Relaxed point defects in Nb2Se9 (P-1)

Each is one defect in a periodic cell, named by the atoms that it adds and removes. Nearby atoms may have rearranged, and its site needn't be the most stable one. Unless it was free, the lattice is the bulk crystal's, which may come from another functional.

One Nb vacancy (Nb11Se54, charge +1), loosely relaxed in r2SCAN+rVV10:
65
Lattice="8.5892 -8.252 -0.0307 8.9368 1.5063 -8.2609 7.1097 7.0169 8.4491" pbc="T T T"
Se 9.436 -0.038 -6.814
Se 16.541 -3.691 -6.303
Nb 12.235 -3.993 -5.301
Se 13.191 -1.526 -5.329
Se 17.955 -4.755 -4.827
Se 14.48 -4.823 -4.194
Se 11.235 -1.839 -4.1
Se 7.735 -1.745 -3.428
Se 15.942 -1.641 -3.365
Nb 13.458 -2.697 -2.956
Se 12.529 -5.164 -2.915
Se 12.413 3.104 -2.911
Nb 13.165 5.617 -2.931
Se 8.944 -2.997 -1.815
Se 17.138 -2.908 -1.749
Se 5.064 -0.418 -1.567
Se 10.115 -7.751 -1.498
Se 13.239 -0.379 -1.527
Se 21.465 -0.336 -1.536
Se 9.737 0.579 -1.534
Se 17.897 0.663 -1.449
Se 7.688 1.666 -1.442
Se 15.845 1.75 -1.356
Nb 7.657 -0.917 -0.826
Nb 15.824 -0.84 -0.772
Se 6.495 -3.348 -0.72
Se 14.728 -3.29 -0.67
Se 4.059 -2.38 -0.692
Se 11.856 5.946 -0.662
Nb 15.491 7.55 -0.683
Se 12.242 -2.339 -0.635
Se 14.437 5.085 -0.629
Se 10.593 -4.874 0.614
Se 12.378 2.607 0.751
Se 20.528 2.668 0.798
Se 9.907 3.569 0.778
Nb 9.166 -7.115 0.95
Nb 8.786 1.124 0.894
Se 18.064 3.647 0.866
Nb 16.947 1.21 0.988
Se 4.007 2.438 1.39
Se 8.771 -1.467 1.508
Se 16.919 -1.387 1.557
Se 6.719 -0.389 1.605
Se 14.865 -0.304 1.66
Se 11.372 0.665 1.656
Se 19.537 0.712 1.707
Se 14.508 8.083 1.734
Se 2.979 0.411 1.858
Se 7.507 3.233 1.864
Se 15.659 3.279 1.995
Se 12.609 -2.824 3.076
Nb 11.185 2.998 3.083
Se 12.13 5.472 3.056
Se 8.701 1.977 3.497
Se 16.874 2.003 3.594
Se 10.623 -3.697 3.906
Se 5.303 2.099 4.048
Se 13.385 2.111 4.241
Se 10.166 5.162 4.26
Se 6.694 5.219 4.983
Se 11.418 1.784 5.443
Nb 12.358 4.26 5.42
Se 7.883 3.961 6.622
Se 15.188 0.396 7.014

One Nb vacancy (Nb11Se54, charge -1), relaxed in r2SCAN+rVV10:
65
Lattice="8.5892 -8.252 -0.0307 8.9368 1.5063 -8.2609 7.1097 7.0169 8.4491" pbc="T T T"
Se 9.466 0.238 -6.787
Se 17.032 -3.988 -6.584
Nb 12.291 -3.932 -5.297
Se 13.153 -1.425 -5.318
Se 18.173 -5.062 -4.868
Se 14.537 -4.798 -4.208
Se 19.458 -1.869 -4.059
Se 11.227 -1.823 -4.066
Se 7.714 -1.709 -3.432
Se 15.953 -1.61 -3.449
Se 12.603 -5.17 -2.957
Nb 13.485 -2.677 -2.989
Se 12.275 3.118 -2.936
Nb 13.095 5.628 -2.884
Se 8.942 -2.975 -1.833
Se 17.197 -2.858 -1.848
Se 5.021 -0.492 -1.574
Se 9.85 -7.455 -1.491
Se 13.274 -0.376 -1.51
Se 9.643 0.641 -1.507
Se 17.94 0.738 -1.514
Se 21.347 -0.383 -1.375
Se 15.877 1.799 -1.366
Se 7.568 1.671 -1.331
Nb 7.611 -0.931 -0.8
Nb 15.886 -0.798 -0.813
Se 6.511 -3.37 -0.719
Se 14.825 -3.252 -0.724
Se 4.06 -2.459 -0.675
Se 12.326 -2.372 -0.628
Se 14.443 5.058 -0.618
Se 11.851 5.831 -0.563
Nb 15.381 7.569 -0.521
Se 12.965 -5.692 0.625
Se 10.21 -4.846 0.742
Se 12.316 2.649 0.764
Se 20.582 2.745 0.809
Nb 17.005 1.216 0.945
Se 9.768 3.544 0.882
Se 18.081 3.674 0.874
Nb 8.719 1.066 0.958
Se 8.772 -1.526 1.479
Se 17.017 -1.383 1.5
Se 3.596 0.551 1.513
Se 14.955 -0.325 1.643
Se 11.349 0.664 1.631
Se 6.639 -0.467 1.661
Se 19.6 0.773 1.683
Se 14.284 7.708 1.885
Se 7.444 3.124 2.016
Se 15.694 3.272 1.978
Nb 11.635 -5.446 2.898
Se 12.464 -2.893 2.997
Nb 11.156 2.974 3.118
Se 11.997 5.503 3.105
Se 8.723 1.858 3.592
Se 16.931 2.007 3.569
Se 5.303 2.09 4.15
Se 13.42 2.124 4.189
Se 10.077 5.04 4.378
Se 6.582 5.334 5.07
Se 11.501 1.714 5.443
Nb 12.351 4.228 5.425
Se 7.882 4.111 6.66
Se 14.82 0.324 7.267

One Nb vacancy (Nb11Se54, charge -3), loosely relaxed in r2SCAN+rVV10:
65
Lattice="8.5892 -8.252 -0.0307 8.9368 1.5063 -8.2609 7.1097 7.0169 8.4491" pbc="T T T"
Se 9.599 0.003 -6.803
Se 7.494 0.962 -6.593
Se 16.508 -3.806 -6.099
Nb 12.247 -3.948 -5.272
Se 13.146 -1.455 -5.329
Se 18.052 -4.9 -4.707
Se 14.513 -4.784 -4.273
Se 11.216 -1.816 -4.065
Se 7.746 -1.793 -3.438
Se 15.943 -1.577 -3.419
Nb 13.472 -2.685 -2.982
Se 12.542 -5.137 -2.915
Nb 13.123 5.609 -2.883
Se 12.342 3.076 -2.714
Se 17.178 -2.864 -1.849
Se 9.011 -3.159 -1.728
Se 5.108 -0.473 -1.612
Se 9.988 -7.603 -1.533
Se 13.284 -0.375 -1.518
Se 9.779 0.482 -1.501
Se 17.95 0.693 -1.506
Se 7.735 1.582 -1.476
Se 15.892 1.783 -1.387
Se 21.437 -0.376 -1.335
Se 6.557 -3.427 -0.772
Nb 7.685 -1.003 -0.841
Nb 15.88 -0.81 -0.808
Se 14.863 -3.292 -0.749
Se 4.053 -2.392 -0.73
Se 12.257 -2.328 -0.651
Se 14.522 5.039 -0.594
Se 11.884 5.848 -0.561
Nb 15.486 7.554 -0.619
Se 10.227 -4.62 0.636
Se 12.448 -5.511 0.777
Se 12.367 2.572 0.763
Se 20.558 2.735 0.836
Se 9.83 3.506 0.786
Nb 9.112 -7.121 0.939
Nb 8.764 1.046 0.895
Nb 16.993 1.2 0.944
Se 18.087 3.649 0.871
Se 8.716 -1.541 1.534
Se 16.997 -1.4 1.508
Se 3.115 0.608 1.505
Se 6.668 -0.429 1.567
Se 14.938 -0.328 1.633
Se 11.353 0.627 1.683
Se 19.578 0.751 1.704
Se 7.44 3.151 1.843
Se 15.648 3.236 1.972
Se 12.082 5.425 3.04
Nb 11.146 2.956 3.086
Se 12.596 -2.358 3.346
Se 8.653 1.917 3.493
Se 16.892 1.982 3.572
Se 10.724 -3.692 3.972
Se 5.222 2.102 4.17
Se 13.37 2.066 4.201
Se 10.122 5.105 4.297
Se 6.602 5.251 4.985
Se 11.425 1.744 5.442
Nb 12.373 4.224 5.392
Se 7.926 4.049 6.594
Se 14.98 0.379 7.08

One Nb vacancy (Nb11Se54, charge -5), loosely relaxed in r2SCAN+rVV10:
65
Lattice="8.5892 -8.252 -0.0307 8.9368 1.5063 -8.2609 7.1097 7.0169 8.4491" pbc="T T T"
Se 9.568 -0.212 -6.869
Se 7.578 0.985 -6.766
Se 16.563 -3.894 -6.309
Nb 12.248 -3.932 -5.265
Se 13.213 -1.5 -5.34
Se 18.062 -4.952 -4.852
Se 14.478 -4.827 -4.219
Se 11.175 -1.853 -3.962
Se 13.936 3.667 -3.842
Se 7.635 -1.779 -3.562
Se 15.973 -1.693 -3.4
Nb 13.464 -2.683 -2.978
Se 12.505 -5.128 -2.889
Nb 21.598 -2.411 -2.776
Se 11.971 3.417 -2.637
Se 9.21 -2.893 -2.197
Se 17.131 -3.011 -1.774
Se 5.199 -0.274 -1.631
Se 9.797 0.497 -1.576
Se 13.311 -0.347 -1.509
Se 21.686 0.017 -1.484
Se 7.75 1.58 -1.491
Se 1.81 0.024 -1.385
Se 18.128 0.363 -1.437
Se 15.935 1.719 -1.41
Nb 7.693 -1.05 -0.925
Se 20.026 -1.541 -0.783
Nb 15.9 -0.856 -0.792
Se 6.406 -3.413 -0.68
Se 14.756 -3.302 -0.689
Se 3.728 -1.871 -0.742
Nb 15.581 7.38 -0.749
Se 12.259 -2.305 -0.638
Se 14.169 5.135 -0.467
Se 10.59 -4.97 0.389
Nb 8.802 1.012 0.849
Se 9.868 3.505 0.809
Se 18.225 3.625 0.767
Nb 9.333 -7.243 0.905
Nb 17.042 1.174 0.895
Se 12.356 2.658 0.882
Se 20.632 2.764 0.88
Se 8.827 -1.606 1.387
Se 6.764 -0.536 1.521
Se 17 -1.412 1.554
Se 14.957 -0.302 1.63
Se 11.38 0.647 1.719
Se 3.891 2.679 1.711
Se 19.613 0.77 1.779
Se 7.38 3.041 1.814
Se 3.168 0.415 1.859
Se 15.636 3.216 1.852
Se 12.638 -2.801 3.027
Se 12.016 5.434 3.088
Nb 11.087 2.983 3.182
Se 8.608 1.824 3.447
Se 16.862 2.006 3.484
Se 10.608 -3.158 4.094
Se 13.247 2.094 4.417
Se 9.977 5.043 4.432
Se 6.558 5.185 4.902
Nb 12.252 4.303 5.526
Se 11.245 1.85 5.585
Se 8.027 3.904 6.217
Se 15.346 0.256 6.965

One Nb vacancy (Nb11Se54, charge -2, atomic moments summing to 0.6 μB), loosely relaxed in r2SCAN+rVV10:
65
Lattice="8.5892 -8.252 -0.0307 8.9368 1.5063 -8.2609 7.1097 7.0169 8.4491" pbc="T T T"
Se 9.642 -0.072 -6.889
Se 7.546 0.869 -6.609
Se 16.508 -3.91 -6.062
Nb 12.255 -3.96 -5.271
Se 13.154 -1.468 -5.321
Se 18.108 -5.001 -4.759
Se 14.534 -4.812 -4.319
Se 19.611 -2.136 -4.214
Se 11.232 -1.827 -4.05
Se 7.705 -1.702 -3.462
Se 15.954 -1.614 -3.434
Nb 13.485 -2.71 -2.983
Se 12.492 -5.134 -2.899
Nb 13.095 5.652 -2.865
Se 12.354 3.104 -2.797
Se 8.958 -2.992 -1.877
Se 17.19 -2.886 -1.858
Se 9.999 -7.651 -1.592
Se 5.044 -0.476 -1.549
Se 13.287 -0.39 -1.508
Se 9.704 0.594 -1.526
Se 17.96 0.698 -1.519
Se 7.644 1.657 -1.406
Se 15.891 1.764 -1.401
Se 21.427 -0.388 -1.313
Se 6.589 -3.397 -0.785
Nb 7.647 -0.934 -0.833
Nb 15.896 -0.828 -0.82
Se 14.861 -3.303 -0.744
Se 4.067 -2.456 -0.684
Se 14.557 5.017 -0.657
Nb 15.488 7.53 -0.666
Se 12.296 -2.354 -0.641
Se 11.929 5.816 -0.51
Se 10.283 -4.737 0.516
Se 12.326 2.673 0.738
Se 20.549 2.736 0.814
Se 9.797 3.547 0.827
Nb 9.14 -7.191 0.91
Nb 8.757 1.076 0.913
Nb 16.998 1.189 0.931
Se 18.104 3.635 0.853
Se 12.387 -5.462 1.348
Se 8.773 -1.528 1.478
Se 17.03 -1.408 1.49
Se 6.707 -0.46 1.62
Se 14.961 -0.364 1.634
Se 3.135 0.573 1.59
Se 11.378 0.683 1.632
Se 19.584 0.748 1.695
Se 7.437 3.151 1.91
Se 15.639 3.208 1.964
Nb 11.145 2.986 3.092
Se 12.027 5.484 3.078
Se 12.525 -2.387 3.295
Se 8.682 1.901 3.524
Se 16.904 1.978 3.568
Se 5.196 2.173 4.096
Se 13.401 2.132 4.16
Se 10.096 5.102 4.344
Se 6.557 5.29 4.944
Se 11.478 1.739 5.425
Nb 12.354 4.24 5.413
Se 7.893 4.032 6.489
Se 15.024 0.377 7.073

One Nb vacancy (Nb11Se54, charge -6, atomic moments summing to 0.7 μB), loosely relaxed in r2SCAN+rVV10:
65
Lattice="8.5892 -8.252 -0.0307 8.9368 1.5063 -8.2609 7.1097 7.0169 8.4491" pbc="T T T"
Se 9.59 -0.206 -6.859
Se 7.582 0.958 -6.748
Se 16.559 -3.913 -6.343
Nb 12.247 -3.939 -5.255
Se 13.208 -1.503 -5.343
Se 18.076 -4.951 -4.897
Se 14.489 -4.814 -4.234
Se 11.172 -1.862 -3.955
Se 13.935 3.649 -3.843
Se 7.633 -1.773 -3.57
Se 15.984 -1.688 -3.399
Nb 13.47 -2.68 -2.98
Se 12.516 -5.121 -2.868
Nb 21.601 -2.409 -2.755
Se 11.971 3.441 -2.611
Se 9.198 -2.909 -2.206
Se 17.139 -3.013 -1.777
Se 5.2 -0.273 -1.647
Se 9.799 0.488 -1.576
Se 13.319 -0.346 -1.512
Se 7.752 1.573 -1.497
Se 1.796 0.047 -1.435
Se 21.697 0.019 -1.446
Se 18.158 0.34 -1.41
Se 15.944 1.718 -1.4
Nb 7.688 -1.058 -0.931
Se 3.711 -1.853 -0.77
Nb 15.911 -0.855 -0.79
Se 6.403 -3.419 -0.7
Se 14.754 -3.294 -0.686
Se 20.036 -1.553 -0.743
Nb 15.58 7.373 -0.733
Se 12.264 -2.312 -0.638
Se 14.16 5.121 -0.441
Se 10.594 -4.962 0.278
Nb 8.796 1.006 0.846
Se 9.841 3.505 0.809
Se 18.237 3.616 0.77
Nb 9.318 -7.28 0.852
Nb 17.05 1.168 0.902
Se 12.366 2.659 0.884
Se 20.644 2.75 0.898
Se 8.825 -1.618 1.377
Se 6.758 -0.543 1.513
Se 16.994 -1.421 1.56
Se 14.956 -0.295 1.624
Se 11.375 0.647 1.715
Se 12.39 -5.524 1.768
Se 3.192 0.426 1.827
Se 19.617 0.761 1.801
Se 7.353 3.022 1.811
Se 15.632 3.207 1.862
Se 12.689 -2.675 3.088
Se 11.999 5.431 3.072
Nb 11.081 2.978 3.173
Se 8.598 1.815 3.443
Se 16.862 1.993 3.493
Se 10.648 -3.072 4.144
Se 13.244 2.095 4.407
Se 9.962 5.028 4.423
Se 6.553 5.169 4.911
Nb 12.244 4.307 5.511
Se 11.245 1.851 5.582
Se 8.03 3.892 6.231
Se 15.335 0.24 6.933

One Se vacancy (Nb12Se53, charge +2), loosely relaxed in r2SCAN+rVV10:
65
Lattice="8.5892 -8.252 -0.0307 8.9368 1.5063 -8.2609 7.1097 7.0169 8.4491" pbc="T T T"
Se 16.037 -6.845 -6.951
Se 9.283 -0.026 -6.715
Nb 12.2 -3.98 -5.32
Se 13.142 -1.511 -5.303
Se 9.334 3.062 -4.607
Se 14.397 -4.908 -4.177
Se 11.17 -1.853 -4.099
Se 19.383 -1.889 -3.763
Se 7.725 -1.688 -3.488
Se 15.834 -1.708 -3.39
Se 12.441 -5.24 -2.979
Nb 13.378 -2.764 -2.965
Nb 13.123 5.736 -2.87
Se 12.344 3.177 -2.793
Se 8.987 -2.963 -1.935
Se 17.095 -2.925 -1.775
Se 21.575 -0.149 -1.6
Se 9.762 0.671 -1.598
Se 13.134 -0.479 -1.464
Se 5.14 -0.437 -1.517
Se 17.761 0.681 -1.516
Se 8.652 -6.521 -1.379
Se 1.773 0.142 -1.411
Se 7.677 1.69 -1.416
Se 15.687 1.714 -1.364
Nb 7.736 -0.907 -0.868
Se 6.632 -3.371 -0.768
Nb 15.745 -0.883 -0.769
Se 14.664 -3.359 -0.659
Se 12.208 -2.485 -0.603
Se 4.143 -2.406 -0.642
Se 20.541 -2.031 -0.562
Se 14.398 5.199 -0.597
Se 12.038 -5.959 0.651
Se 12.364 2.745 0.754
Se 20.511 2.693 0.794
Se 9.897 3.628 0.794
Se 17.971 3.652 0.849
Nb 8.836 1.146 0.875
Nb 16.868 1.185 0.94
Nb 9.602 -7.259 1.029
Se 8.956 -1.474 1.402
Se 16.9 -1.402 1.537
Se 6.87 -0.478 1.62
Se 11.427 0.745 1.61
Se 19.472 0.741 1.645
Se 14.829 -0.359 1.69
Se 3.349 0.305 1.941
Se 7.452 3.162 1.889
Se 8.752 -5.018 2.002
Se 15.617 3.271 1.974
Se 12.136 -3.044 2.893
Nb 11.248 -5.573 3.09
Nb 11.184 3.04 3.101
Se 12.085 5.533 3.093
Se 8.726 1.948 3.493
Se 16.841 1.988 3.554
Se 5.204 2.236 4.047
Se 13.396 2.137 4.238
Se 10.145 5.164 4.321
Se 6.687 5.269 4.963
Se 11.434 1.808 5.449
Nb 12.378 4.279 5.436
Se 7.845 3.909 6.58
Nb 6.621 6.083 7.534

One Se vacancy (Nb12Se53, charge -2), loosely relaxed in r2SCAN+rVV10:
65
Lattice="8.5892 -8.252 -0.0307 8.9368 1.5063 -8.2609 7.1097 7.0169 8.4491" pbc="T T T"
Se 9.384 -0.141 -6.709
Se 7.41 1.084 -6.671
Se 17.04 -3.704 -6.314
Nb 12.279 -3.86 -5.304
Se 13.161 -1.392 -5.311
Se 9.427 3.17 -4.632
Se 14.549 -4.72 -4.294
Se 19.37 -1.797 -3.957
Se 11.158 -1.862 -3.892
Se 7.696 -1.78 -3.485
Se 15.913 -1.562 -3.458
Se 12.64 -5.163 -3.009
Nb 13.483 -2.658 -2.995
Nb 13.043 5.637 -2.859
Se 12.284 3.082 -2.769
Se 9.248 -2.897 -2.11
Se 17.234 -2.812 -1.903
Se 5.186 -0.308 -1.613
Se 17.916 0.758 -1.557
Se 21.473 -0.255 -1.504
Se 9.782 0.533 -1.544
Se 13.262 -0.402 -1.431
Se 7.729 1.604 -1.427
Se 15.839 1.789 -1.365
Nb 7.705 -1.039 -0.871
Se 3.661 -1.914 -0.829
Nb 15.901 -0.81 -0.821
Se 14.842 -3.296 -0.738
Se 6.469 -3.419 -0.645
Se 12.39 -2.438 -0.574
Se 20.397 -2.162 -0.588
Se 14.329 5.079 -0.559
Nb 15.483 7.53 -0.612
Se 11.669 -5.703 0.57
Se 20.596 2.953 0.789
Se 9.969 3.49 0.779
Se 18.121 3.723 0.826
Nb 9.324 -7.343 0.936
Nb 8.814 1.04 0.894
Nb 17.034 1.233 0.919
Se 12.4 2.559 0.874
Se 8.844 -1.576 1.439
Se 17.121 -1.373 1.443
Se 6.786 -0.516 1.583
Se 19.646 0.883 1.629
Se 15.036 -0.372 1.662
Se 3.257 0.486 1.729
Se 11.373 0.601 1.754
Se 7.452 3.123 1.82
Se 15.64 3.205 1.982
Se 12.341 -3.029 2.961
Se 12.176 5.418 3.082
Nb 11.406 -5.498 3.161
Nb 11.164 2.985 3.166
Se 8.664 1.95 3.497
Se 16.95 1.977 3.53
Se 5.186 2.067 4.127
Se 10.173 5.211 4.231
Se 13.306 2.076 4.421
Se 6.602 5.199 5.014
Nb 12.316 4.292 5.538
Se 11.29 1.862 5.561
Se 7.738 3.856 6.635
Se 8.805 7.113 7.023
Se 15.362 0.374 7.102

One Se vacancy (Nb12Se53, charge +1, atomic moments summing to 0.8 μB), loosely relaxed in r2SCAN+rVV10:
65
Lattice="8.5892 -8.252 -0.0307 8.9368 1.5063 -8.2609 7.1097 7.0169 8.4491" pbc="T T T"
Se 16.025 -6.89 -6.892
Se 9.295 -0.034 -6.715
Nb 12.209 -3.987 -5.318
Se 13.149 -1.517 -5.306
Se 9.35 3.086 -4.59
Se 14.413 -4.903 -4.175
Se 11.18 -1.858 -4.097
Se 19.365 -1.833 -3.795
Se 7.727 -1.689 -3.484
Se 15.84 -1.702 -3.39
Se 12.456 -5.243 -2.976
Nb 13.388 -2.766 -2.965
Nb 13.104 5.72 -2.892
Se 12.347 3.166 -2.794
Se 8.993 -2.953 -1.925
Se 17.099 -2.916 -1.773
Se 21.568 -0.157 -1.593
Se 9.754 0.67 -1.592
Se 13.139 -0.477 -1.466
Se 5.129 -0.444 -1.514
Se 1.758 0.217 -1.466
Se 17.775 0.687 -1.514
Se 8.582 -6.521 -1.379
Se 7.67 1.689 -1.406
Se 15.703 1.723 -1.36
Nb 7.728 -0.906 -0.859
Se 6.622 -3.369 -0.764
Nb 15.755 -0.874 -0.769
Se 14.679 -3.352 -0.662
Se 4.14 -2.422 -0.651
Se 12.213 -2.484 -0.609
Se 20.541 -2.043 -0.572
Se 14.393 5.204 -0.6
Se 12.032 -5.921 0.666
Se 12.369 2.735 0.753
Se 20.527 2.682 0.801
Se 9.892 3.616 0.798
Nb 8.832 1.135 0.882
Nb 16.879 1.179 0.942
Se 17.988 3.645 0.854
Nb 9.561 -7.286 0.987
Se 8.945 -1.479 1.413
Se 16.903 -1.406 1.538
Se 6.857 -0.484 1.624
Se 11.429 0.735 1.608
Se 14.834 -0.36 1.687
Se 19.482 0.733 1.651
Se 3.328 0.312 1.896
Se 7.458 3.155 1.896
Se 8.714 -5.045 1.988
Se 15.633 3.272 1.963
Se 12.147 -3.021 2.898
Nb 11.27 -5.535 3.126
Nb 11.189 3.033 3.099
Se 12.093 5.524 3.091
Se 8.732 1.941 3.5
Se 16.846 1.987 3.556
Se 5.207 2.195 4.048
Se 13.403 2.128 4.239
Se 10.149 5.157 4.315
Se 6.669 5.282 4.963
Se 11.439 1.8 5.445
Nb 12.381 4.271 5.433
Se 7.838 3.94 6.566
Nb 6.624 6.102 7.559

One interstitial Nb atom (Nb13Se54, charge +1), loosely relaxed in r2SCAN+rVV10:
67
Lattice="8.5892 -8.252 -0.0307 8.9368 1.5063 -8.2609 7.1097 7.0169 8.4491" pbc="T T T"
Nb 18.065 -5.587 -7.132
Se 9.635 0.01 -6.749
Se 15.959 -3.919 -6.497
Se 7.528 0.952 -6.533
Nb 12.143 -4.09 -5.373
Se 13.015 -1.605 -5.408
Nb 17.626 -3.247 -4.904
Se 14.439 -4.963 -4.373
Se 9.804 2.797 -4.372
Se 11.151 -1.994 -4.041
Se 19.592 -1.623 -3.887
Se 15.814 -1.684 -3.645
Se 7.786 -1.755 -3.421
Nb 13.434 -2.875 -3.092
Se 12.467 -5.315 -3.036
Nb 13.296 5.746 -2.824
Se 12.558 3.219 -2.731
Se 17.35 -2.886 -2.062
Se 8.948 -2.989 -1.76
Se 5.087 -0.342 -1.672
Se 13.219 -0.578 -1.553
Se 17.753 0.731 -1.613
Se 9.769 0.55 -1.516
Se 7.753 1.702 -1.471
Se 21.586 -0.216 -1.367
Se 15.653 1.683 -1.358
Se 10.163 -7.471 -1.297
Nb 15.821 -0.927 -0.912
Se 14.772 -3.448 -0.822
Nb 7.64 -0.873 -0.832
Se 6.409 -3.259 -0.717
Se 4.06 -2.275 -0.746
Se 12.437 -2.646 -0.649
Se 14.607 5.167 -0.57
Nb 15.589 7.66 -0.56
Se 12.039 6.029 -0.525
Se 20.285 2.724 0.632
Se 12.46 2.584 0.735
Se 9.965 3.587 0.718
Se 17.882 3.583 0.845
Nb 16.869 1.1 0.893
Nb 8.826 1.17 0.882
Se 4.519 2.33 0.885
Se 10.096 -4.586 1.219
Se 17.034 -1.505 1.347
Se 6.643 -0.149 1.544
Se 19.474 0.691 1.536
Se 8.628 -1.409 1.554
Se 14.919 -0.573 1.56
Se 11.421 0.663 1.639
Se 3.195 0.606 1.735
Se 7.586 3.3 1.816
Se 15.502 3.059 2.037
Se 12.563 -2.87 2.993
Nb 11.234 3.034 3.045
Se 12.214 5.488 3
Nb 3.198 2.87 3.166
Se 16.829 1.807 3.55
Se 8.76 2.059 3.477
Se 10.216 5.234 4.169
Se 13.386 2.108 4.251
Se 5.501 2.159 4.257
Se 6.788 5.443 5.052
Se 11.386 1.855 5.428
Nb 12.377 4.312 5.379
Se 7.998 4.129 6.62
Se 15.157 0.486 7.195

One interstitial Nb atom (Nb13Se54, charge +3), loosely relaxed in r2SCAN+rVV10:
67
Lattice="8.5892 -8.252 -0.0307 8.9368 1.5063 -8.2609 7.1097 7.0169 8.4491" pbc="T T T"
Se 9.543 -0.071 -6.832
Se 16.739 -3.674 -6.469
Nb 12.201 -3.957 -5.312
Se 12.997 -1.438 -5.337
Se 17.959 -4.889 -4.824
Se 14.47 -4.809 -4.257
Se 11.13 -1.881 -4.012
Se 19.346 -1.594 -3.993
Se 15.913 -1.513 -3.652
Se 7.681 -1.602 -3.295
Se 12.566 -5.179 -2.967
Nb 13.432 -2.685 -3.033
Se 12.044 3.253 -2.82
Nb 13.03 5.717 -2.83
Se 17.279 -2.679 -2.018
Se 8.984 -2.991 -1.867
Se 17.855 0.836 -1.856
Se 10.108 -7.751 -1.615
Se 13.252 -0.377 -1.533
Se 21.462 -0.265 -1.372
Se 9.621 0.659 -1.397
Se 5.062 -0.587 -1.303
Se 15.798 1.85 -1.336
Se 7.51 1.551 -1.08
Nb 15.872 -0.768 -0.907
Se 14.837 -3.239 -0.82
Se 6.647 -3.466 -0.704
Nb 15.495 7.518 -0.689
Se 4.122 -2.616 -0.554
Se 12.423 -2.414 -0.622
Nb 7.686 -1.045 -0.628
Se 14.442 5.052 -0.633
Se 11.886 6.017 -0.483
Se 12.722 -5.643 0.732
Se 10.186 -4.775 0.722
Nb 9.145 -7.238 0.821
Se 20.499 2.8 0.799
Se 12.253 2.856 0.786
Nb 16.998 1.219 0.929
Se 18.006 3.671 0.868
Se 9.765 3.525 0.984
Nb 8.869 1.021 1.136
Se 9.492 -1.578 1.293
Se 17.088 -1.398 1.357
Se 15.006 -0.407 1.575
Se 3.14 0.642 1.638
Se 11.538 0.751 1.606
Se 19.559 0.772 1.584
Se 14.579 7.978 1.767
Se 6.631 -0.473 1.933
Se 15.619 3.234 1.98
Se 7.346 2.851 2.162
Nb 11.455 -5.295 3.034
Se 12.419 -2.822 3.04
Nb 11.172 2.943 3.187
Se 11.935 5.478 3.213
Nb 8.48 -1.015 3.489
Se 16.878 1.926 3.531
Se 8.755 1.647 3.822
Se 5.062 2.059 4.214
Se 13.498 2.216 4.158
Se 10.062 4.986 4.516
Se 6.569 5.223 4.938
Se 11.661 1.677 5.496
Nb 12.373 4.213 5.524
Se 7.809 3.931 6.514
Se 15.161 0.338 6.936

One interstitial Nb atom (Nb13Se54, charge +5), loosely relaxed in r2SCAN+rVV10:
67
Lattice="8.5892 -8.252 -0.0307 8.9368 1.5063 -8.2609 7.1097 7.0169 8.4491" pbc="T T T"
Nb 18.075 -5.529 -7.053
Se 9.54 0.024 -6.707
Se 7.468 1.054 -6.556
Se 15.957 -3.864 -6.536
Nb 12.085 -4.05 -5.4
Se 12.828 -1.567 -5.434
Nb 17.434 -3.069 -4.804
Se 14.392 -4.816 -4.385
Se 9.65 2.836 -4.357
Se 11.062 -2.017 -3.971
Se 15.677 -1.265 -3.934
Se 19.557 -1.76 -3.81
Se 7.749 -1.774 -3.372
Nb 13.471 -2.658 -3.069
Se 12.458 -5.133 -2.999
Nb 13.256 5.808 -2.678
Se 12.392 3.336 -2.609
Se 17.414 -3.13 -2.048
Se 8.885 -3.023 -1.7
Se 5.057 -0.345 -1.675
Se 17.929 0.647 -1.658
Se 13.282 -0.474 -1.58
Se 15.828 1.644 -1.503
Nb 15.914 -1.066 -1.261
Se 21.572 -0.156 -1.344
Se 9.749 0.484 -1.347
Se 7.786 1.723 -1.315
Se 10.203 -7.537 -1.217
Se 14.915 -3.458 -0.989
Nb 7.589 -0.896 -0.813
Se 6.412 -3.249 -0.668
Se 3.998 -2.23 -0.706
Se 12.467 -2.488 -0.621
Nb 15.581 7.654 -0.556
Se 14.573 5.172 -0.493
Se 12.007 6.139 -0.408
Se 20.308 2.834 0.66
Nb 16.951 1.132 0.81
Se 12.392 2.453 0.766
Se 10.031 3.595 0.784
Se 17.854 3.621 0.806
Se 4.508 2.139 0.933
Se 17.169 -1.495 1.105
Nb 8.859 1.287 1.093
Se 10.062 -4.545 1.258
Se 15.04 -0.585 1.274
Se 6.598 0.002 1.525
Se 19.533 0.769 1.522
Se 8.592 -1.36 1.551
Se 3.149 0.445 1.816
Se 11.374 0.55 1.763
Se 15.464 3.011 1.959
Se 7.581 3.406 1.987
Se 12.513 -3.06 3.025
Se 12.19 5.357 3.025
Nb 3.008 2.646 3.114
Nb 11.172 2.889 3.068
Se 16.794 1.755 3.457
Se 8.681 2.048 3.618
Se 10.204 5.141 4.212
Se 13.372 2.102 4.316
Se 5.328 2.186 4.297
Se 6.749 5.411 5.091
Se 11.388 1.836 5.519
Nb 12.342 4.289 5.455
Se 7.944 4.081 6.658
Se 15.226 0.489 7.213
